Relaxed structures: Pm-3m SrTiO3(100) on I-42d CaGeN2(001)

2 cells of SrTiO3(100) on 1 of CaGeN2(001), with [01-1] along [010]; the film is strained by −1.5% and −1.5% in the plane and +1.1% along its normal. The learned potential PET-MAD placed the film on the substrate, for up to three pairs of terminations. DFT then relaxed up to 6 Å on each side of the interface, with the rest of the substrate held and the rest of the film rigid, and the same atoms of each slab alone.

The interface (11 Ca, 11 Ge, 22 N, 30 O, 10 Sr and 10 Ti atoms), relaxed in r2SCAN+rVV10:
94
Lattice="5.4352 0 0 0 5.4352 0 0 0 51.84" pbc="T T F"
N 0.778 1.96 6.806
Ca 2.791 2.735 7.192
Ge 0.262 0.447 7.48
N 1.355 4.582 8.192
N 4.088 0.88 8.282
Ca 0.104 2.784 9.128
Ge 2.734 5.411 9.151
N 3.634 4.009 9.97
N 1.813 1.285 10.107
Ca 5.413 0.003 10.931
Ge 2.728 2.687 10.924
N 4.066 1.784 11.846
N 1.351 3.634 11.773
Ca 2.718 0 12.691
Ge 0 2.718 12.691
N 0.928 1.359 13.574
N 4.507 4.076 13.574
Ge 0 0 14.457
Ca 2.718 2.718 14.457
N 4.076 0.928 15.341
N 1.359 4.507 15.341
Ge 2.718 0 16.224
Ca 0 2.718 16.224
N 1.789 1.359 17.107
N 3.646 4.076 17.107
Ca 0 0 17.991
Ge 2.718 2.718 17.991
N 4.076 1.789 18.874
N 1.359 3.646 18.874
Ca 2.718 0 19.758
Ge 0 2.718 19.758
N 4.501 4.051 20.643
N 0.91 1.351 20.662
Ca 2.643 2.765 21.538
Ge 5.384 5.427 21.529
N 3.935 0.928 22.214
N 1.236 4.561 22.576
Ca 5.368 2.61 23.197
Ge 2.687 0.083 23.291
N 1.831 1.504 24.144
N 3.609 4.182 24.179
Ge 2.88 2.717 25.029
Ca 0.175 5.182 25.2
N 4.564 1.957 25.382
O 1.763 3.469 26.386
Ti 5.272 2.231 27.002
O 1.179 0.69 27.152
O 4.343 3.889 27.271
Ti 2.731 5.026 27.385
O 3.886 0.994 27.679
O 2.448 4.743 29.163
Sr 2.636 2.25 29.31
O 0.099 2.383 29.278
Sr 5.359 5.026 29.261
O 4.024 0.85 31.102
Ti 5.373 2.279 31.134
O 1.342 0.929 31.212
O 3.947 3.58 31.204
O 1.247 3.67 31.337
Ti 2.624 4.958 31.292
Sr 2.646 2.258 33.191
O 5.364 2.258 33.191
O 2.646 4.976 33.191
Sr 5.364 4.976 33.191
O 1.287 0.899 35.165
O 4.005 0.899 35.165
Ti 5.364 2.258 35.165
O 1.287 3.617 35.165
O 4.005 3.617 35.165
Ti 2.646 4.976 35.165
Sr 2.646 2.258 37.138
O 5.364 2.258 37.138
O 2.646 4.976 37.138
Sr 5.364 4.976 37.138
O 1.287 0.899 39.111
O 4.005 0.899 39.111
Ti 5.364 2.258 39.111
O 1.287 3.617 39.111
O 4.005 3.617 39.111
Ti 2.646 4.976 39.111
Sr 2.65 2.261 41.03
Sr 5.367 4.978 41.03
O 5.363 2.256 41.065
O 2.646 4.973 41.065
O 1.286 0.896 43.047
O 4.005 0.897 43.048
O 1.288 3.615 43.048
O 4.004 3.613 43.047
Ti 5.369 2.26 43.09
Ti 2.652 4.978 43.09
Sr 2.652 2.261 44.825
Sr 5.37 4.979 44.825
O 5.362 2.255 45.013
O 2.645 4.972 45.013

The strained slab of Pm-3m SrTiO3(100) alone (30 O, 10 Sr and 10 Ti atoms), relaxed in r2SCAN+rVV10:
50
Lattice="5.4352 0 0 0 5.4352 0 0 0 32" pbc="T T F"
O 4 0.888 7.149
O 1.282 0.868 7.151
Ti 5.307 2.238 7.245
O 1.307 3.58 7.153
O 4.024 3.61 7.154
Ti 2.59 4.956 7.245
Sr 2.614 2.238 8.986
Sr 5.331 4.954 8.986
O 5.348 2.235 9.102
O 2.631 4.957 9.102
O 4.142 0.724 11.075
O 1.425 1.035 11.075
Ti 5.332 2.234 11.09
O 3.834 3.444 11.073
O 1.116 3.75 11.072
Ti 2.614 4.955 11.09
Sr 2.624 2.237 13.039
O 5.341 2.237 13.039
O 2.624 4.954 13.039
Sr 5.341 4.954 13.039
O 1.265 0.878 15.012
O 3.982 0.878 15.012
Ti 5.341 2.237 15.012
O 1.265 3.596 15.012
O 3.982 3.596 15.012
Ti 2.624 4.954 15.012
Sr 2.624 2.237 16.986
O 5.341 2.237 16.986
O 2.624 4.954 16.986
Sr 5.341 4.954 16.986
O 1.265 0.878 18.959
O 3.982 0.878 18.959
Ti 5.341 2.237 18.959
O 1.265 3.596 18.959
O 3.982 3.596 18.959
Ti 2.624 4.954 18.959
Sr 2.627 2.24 20.877
O 5.341 2.235 20.913
O 2.623 4.952 20.913
Sr 5.345 4.957 20.877
O 1.264 0.875 22.895
O 3.983 0.876 22.895
Ti 5.347 2.239 22.937
O 1.265 3.593 22.895
O 3.982 3.592 22.895
Ti 2.629 4.956 22.937
Sr 2.63 2.24 24.673
Sr 5.347 4.958 24.673
O 5.34 2.234 24.861
O 2.622 4.951 24.861

The interface (11 Ca, 11 Ge, 22 N, 30 O, 10 Sr and 10 Ti atoms), relaxed in r2SCAN+rVV10:
94
Lattice="5.4352 0 0 0 5.4352 0 0 0 51.2" pbc="T T F"
N 0.778 1.96 6.597
Ca 2.791 2.735 6.982
Ge 0.262 0.447 7.27
N 1.355 4.582 7.982
N 4.088 0.88 8.073
Ca 0.104 2.784 8.918
Ge 2.734 5.411 8.941
N 3.634 4.009 9.76
N 1.813 1.285 9.897
Ca 5.413 0.003 10.721
Ge 2.728 2.687 10.715
N 4.066 1.784 11.637
N 1.351 3.634 11.563
Ca 2.718 0 12.481
Ge 0 2.718 12.481
N 0.928 1.359 13.364
N 4.507 4.076 13.364
Ge 0 0 14.248
Ca 2.718 2.718 14.248
N 4.076 0.928 15.131
N 1.359 4.507 15.131
Ge 2.718 0 16.014
Ca 0 2.718 16.014
N 1.789 1.359 16.898
N 3.646 4.076 16.898
Ca 0 0 17.781
Ge 2.718 2.718 17.781
N 4.076 1.789 18.665
N 1.359 3.646 18.665
Ca 2.718 0 19.548
Ge 0 2.718 19.548
N 0.92 1.344 20.408
N 4.513 4.026 20.483
Ge 5.409 0.006 21.304
Ca 2.627 2.745 21.346
N 3.976 0.912 22.036
N 1.28 4.636 22.365
Ca 5.392 2.688 22.976
Ge 2.683 0.185 23.159
N 1.888 1.725 23.853
N 3.326 4.504 24.47
Ca 0.126 0.037 24.681
Ge 3.053 2.729 24.907
N 4.654 2 25.013
O 2.616 2.817 26.788
Sr 2.952 0.047 26.923
O 0.337 5.297 26.939
Sr 0.166 2.703 27.101
O 4.228 1.356 28.765
O 4.203 4.079 28.823
Ti 0.196 5.422 28.824
O 1.533 1.342 28.909
Ti 2.867 2.732 28.895
O 1.51 4.047 29.037
O 2.938 2.675 30.828
Sr 2.891 5.433 30.846
O 0.107 0.014 30.852
Sr 0.159 2.704 30.87
O 1.521 1.348 32.803
O 4.238 1.348 32.803
Ti 2.88 2.707 32.803
O 1.521 4.066 32.803
O 4.238 4.066 32.803
Ti 0.162 5.425 32.803
Sr 0.162 2.707 34.776
O 2.88 2.707 34.776
O 0.162 5.425 34.776
Sr 2.88 5.425 34.776
O 1.521 1.348 36.75
O 4.238 1.348 36.75
Ti 2.88 2.707 36.75
O 1.521 4.066 36.75
O 4.238 4.066 36.75
Ti 0.162 5.425 36.75
Sr 0.162 2.707 38.723
O 2.88 2.707 38.723
O 0.162 5.425 38.723
Sr 2.88 5.425 38.723
O 1.529 1.345 40.683
O 4.245 1.349 40.681
Ti 2.87 2.706 40.662
O 1.528 4.066 40.681
O 4.247 4.062 40.683
Ti 0.152 5.424 40.662
O 2.883 2.706 42.647
O 0.166 5.423 42.647
Sr 0.161 2.709 42.742
Sr 2.879 5.427 42.742
Ti 2.88 2.709 44.501
Ti 0.162 5.426 44.501
O 1.526 1.346 44.605
O 4.243 1.346 44.601
O 1.525 4.063 44.601
O 4.244 4.064 44.605

The strained slab of Pm-3m SrTiO3(100) alone (30 O, 10 Sr and 10 Ti atoms), relaxed in r2SCAN+rVV10:
50
Lattice="5.4352 0 0 0 5.4352 0 0 0 30.72" pbc="T T F"
O 2.877 2.708 6.5
O 0.16 5.427 6.5
Sr 0.159 2.709 6.666
Sr 2.877 5.426 6.666
Ti 2.877 2.709 8.431
Ti 0.159 5.427 8.431
O 1.654 1.215 8.473
O 4.371 1.484 8.472
O 1.384 3.933 8.473
O 4.101 4.202 8.472
O 2.877 2.709 10.446
O 0.16 5.427 10.445
Sr 0.16 2.708 10.49
Sr 2.877 5.425 10.49
O 1.519 1.35 12.41
O 4.236 1.35 12.41
Ti 2.877 2.709 12.41
O 1.519 4.068 12.41
O 4.236 4.068 12.41
Ti 0.16 5.427 12.41
Sr 0.16 2.709 14.383
O 2.877 2.709 14.383
O 0.16 5.427 14.383
Sr 2.877 5.427 14.383
O 1.519 1.35 16.357
O 4.236 1.35 16.357
Ti 2.877 2.709 16.357
O 1.519 4.068 16.357
O 4.236 4.068 16.357
Ti 0.16 5.427 16.357
Sr 0.16 2.709 18.33
O 2.877 2.709 18.33
O 0.16 5.427 18.33
Sr 2.877 5.427 18.33
O 1.527 1.347 20.29
O 4.243 1.351 20.288
Ti 2.868 2.709 20.269
O 1.525 4.069 20.288
O 4.245 4.064 20.29
Ti 0.15 5.426 20.269
Sr 0.159 2.711 22.349
O 2.881 2.708 22.254
O 0.164 5.425 22.254
Sr 2.876 5.429 22.349
Ti 2.877 2.711 24.108
Ti 0.16 5.428 24.108
O 1.524 1.348 24.212
O 4.241 1.348 24.208
O 1.523 4.066 24.208
O 4.242 4.066 24.212
